Relaxed point defects in WMgFe2Sr6O14 (P4/n)

Each is one defect in a periodic cell, named by the atoms that it adds and removes. Nearby atoms may have rearranged, and its site needn't be the most stable one. Unless it was free, the lattice is the bulk crystal's, which may come from another functional.

One O vacancy (Fe16Mg8O111Sr48W8, net moment 65.4 μB), relaxed in r2SCAN:
191
Lattice="10.9533 0 0 10.9533 10.9533 0 21.9066 0 20.4981" pbc="T T T"
Sr 0 0 0
Sr 5.477 0 0.003
Sr 2.739 2.739 -0.001
Sr 8.215 2.739 0.001
Sr 5.477 5.477 0
Sr 8.214 8.215 -0.001
Sr 13.692 8.214 0.001
O 5.477 2.747 0.078
O 10.953 2.741 0.075
O 10.954 8.212 0.075
O 16.429 8.207 0.078
O 6.626 1.234 1.996
O 12.112 1.241 1.994
O 3.973 1.59 1.999
O 9.454 1.584 2.004
W 5.477 2.74 1.992
W 10.955 2.744 1.988
O 6.986 3.886 2.009
O 12.462 3.891 1.999
O 9.803 4.246 1.995
O 15.282 4.246 2.005
O 12.103 6.707 1.995
O 17.578 6.707 2.005
O 9.445 7.062 1.999
O 14.92 7.067 2.009
W 10.951 8.209 1.988
W 16.429 8.213 1.992
O 12.453 9.369 2.004
O 17.934 9.363 1.999
O 15.28 9.72 1.996
O 20.748 9.713 1.994
Mg 2.743 0.001 2.119
Mg 8.211 -0.001 2.119
Mg 8.214 5.476 2.128
Mg 13.693 5.477 2.128
Sr 5.477 0 3.934
Sr 10.953 0 3.896
Sr 8.219 2.729 3.94
Sr 13.686 2.729 3.938
Sr 10.953 5.477 3.937
Sr 16.43 5.477 3.934
Sr 13.687 8.224 3.94
Sr 19.174 8.224 3.938
O 10.954 2.746 3.988
O 16.43 2.734 3.996
O 16.43 8.219 3.996
O 21.906 8.207 3.988
O 8.196 0.002 4.168
O 13.683 5.477 4.176
O 19.177 5.476 4.176
O 24.664 10.951 4.168
O 10.953 0 6.301
O 16.43 0 6.403
O 13.641 2.696 6.419
O 19.213 2.701 6.422
O 16.43 5.477 6.373
O 21.907 5.477 6.405
O 19.219 8.258 6.419
O 24.6 8.253 6.422
Sr 8.219 0.002 6.585
Sr 10.951 2.736 6.623
Sr 16.429 2.74 6.618
Sr 13.691 5.475 6.59
Sr 19.169 5.478 6.59
Sr 16.431 8.213 6.618
Sr 21.909 8.217 6.623
Sr 24.641 10.951 6.585
Fe 10.953 0 8.213
Fe 16.43 0 8.308
O 15.103 1.33 8.342
O 17.828 1.411 8.344
Fe 13.69 2.737 8.331
Fe 19.166 2.742 8.331
O 15.058 4.093 8.33
O 17.758 4.14 8.33
O 23.225 4.139 8.348
Fe 16.43 5.477 8.305
Fe 21.907 5.477 8.314
O 20.588 6.814 8.348
O 26.055 6.813 8.33
O 17.802 6.86 8.33
Fe 19.17 8.217 8.331
Fe 24.647 8.212 8.331
O 25.985 9.542 8.344
O 28.71 9.623 8.342
O 20.508 4.07 8.35
O 23.305 6.884 8.35
O 12.275 1.331 8.461
O 20.615 1.3 8.466
O 20.584 9.622 8.461
O 23.198 9.654 8.466
Sr 13.79 0 10.239
O 16.43 0 10.245
Sr 19.07 0 10.239
O 19.145 2.761 10.247
O 16.43 5.477 10.249
Sr 19.143 5.477 10.243
Sr 24.67 5.476 10.243
O 24.668 8.192 10.247
Sr 16.43 2.764 10.255
Sr 21.907 2.836 10.259
O 24.668 2.761 10.251
O 21.907 5.477 10.253
Sr 21.906 8.117 10.259
Sr 27.383 8.19 10.255
O 30.099 8.192 10.251
O 20.576 1.322 12.037
O 23.206 1.291 12.032
O 23.238 9.631 12.037
O 31.56 9.662 12.032
O 17.767 1.319 12.15
O 15.023 1.398 12.148
O 26.046 9.635 12.15
O 28.79 9.555 12.148
Fe 16.43 0 12.185
Fe 19.17 2.736 12.167
Fe 24.648 2.741 12.167
O 17.813 4.105 12.168
O 20.576 4.149 12.156
O 23.317 4.079 12.154
O 26.046 4.149 12.168
Fe 21.907 5.477 12.19
Fe 27.383 5.477 12.193
O 23.237 6.804 12.156
O 26 6.849 12.168
O 28.72 6.804 12.168
O 20.496 6.875 12.154
Fe 24.643 8.217 12.167
Fe 30.118 8.212 12.167
Fe 21.907 0 12.285
Sr 24.643 0.003 13.875
Sr 21.909 2.734 13.913
Sr 27.385 2.738 13.908
Sr 24.647 5.477 13.88
Sr 30.12 5.476 13.88
Sr 27.382 8.216 13.908
Sr 32.858 8.219 13.913
Sr 30.123 10.951 13.875
O 16.43 0 14.093
O 19.211 2.687 14.079
O 24.607 2.693 14.076
O 21.907 5.477 14.096
O 27.383 5.477 14.125
O 24.602 8.266 14.079
O 30.159 8.26 14.076
O 21.907 0 14.197
O 27.383 2.73 16.322
O 21.908 2.757 16.33
O 27.384 8.223 16.322
O 32.858 8.196 16.33
O 19.16 0.001 16.51
O 24.653 -0.001 16.51
O 24.641 5.477 16.502
O 30.125 5.476 16.502
Sr 21.907 0 16.602
Sr 27.383 0 16.561
Sr 24.635 2.734 16.558
Sr 30.131 2.733 16.56
Sr 27.383 5.477 16.564
Sr 32.86 5.477 16.564
Sr 30.131 8.219 16.558
Sr 35.589 8.22 16.56
Mg 27.383 2.739 18.37
Mg 32.859 2.743 18.379
Mg 32.86 8.211 18.379
Mg 38.337 8.214 18.37
W 30.116 0.002 18.51
O 26.153 1.15 18.503
O 31.619 1.159 18.504
O 23.491 1.5 18.495
O 28.969 1.508 18.499
O 25.793 3.967 18.489
O 31.27 3.973 18.499
O 28.614 4.328 18.494
O 34.093 4.327 18.502
W 30.12 5.477 18.507
W 35.6 5.476 18.507
O 31.626 6.626 18.502
O 37.106 6.625 18.494
O 28.974 6.986 18.489
O 34.45 6.981 18.499
O 36.751 9.445 18.499
O 31.276 9.454 18.495
O 34.1 9.794 18.504
O 39.567 9.803 18.503
W 35.604 10.951 18.51
O 24.648 0.001 20.423
O 30.119 -0.001 20.423
O 30.113 5.477 20.42
O 35.606 5.476 20.42
Sr 32.86 5.477 20.495
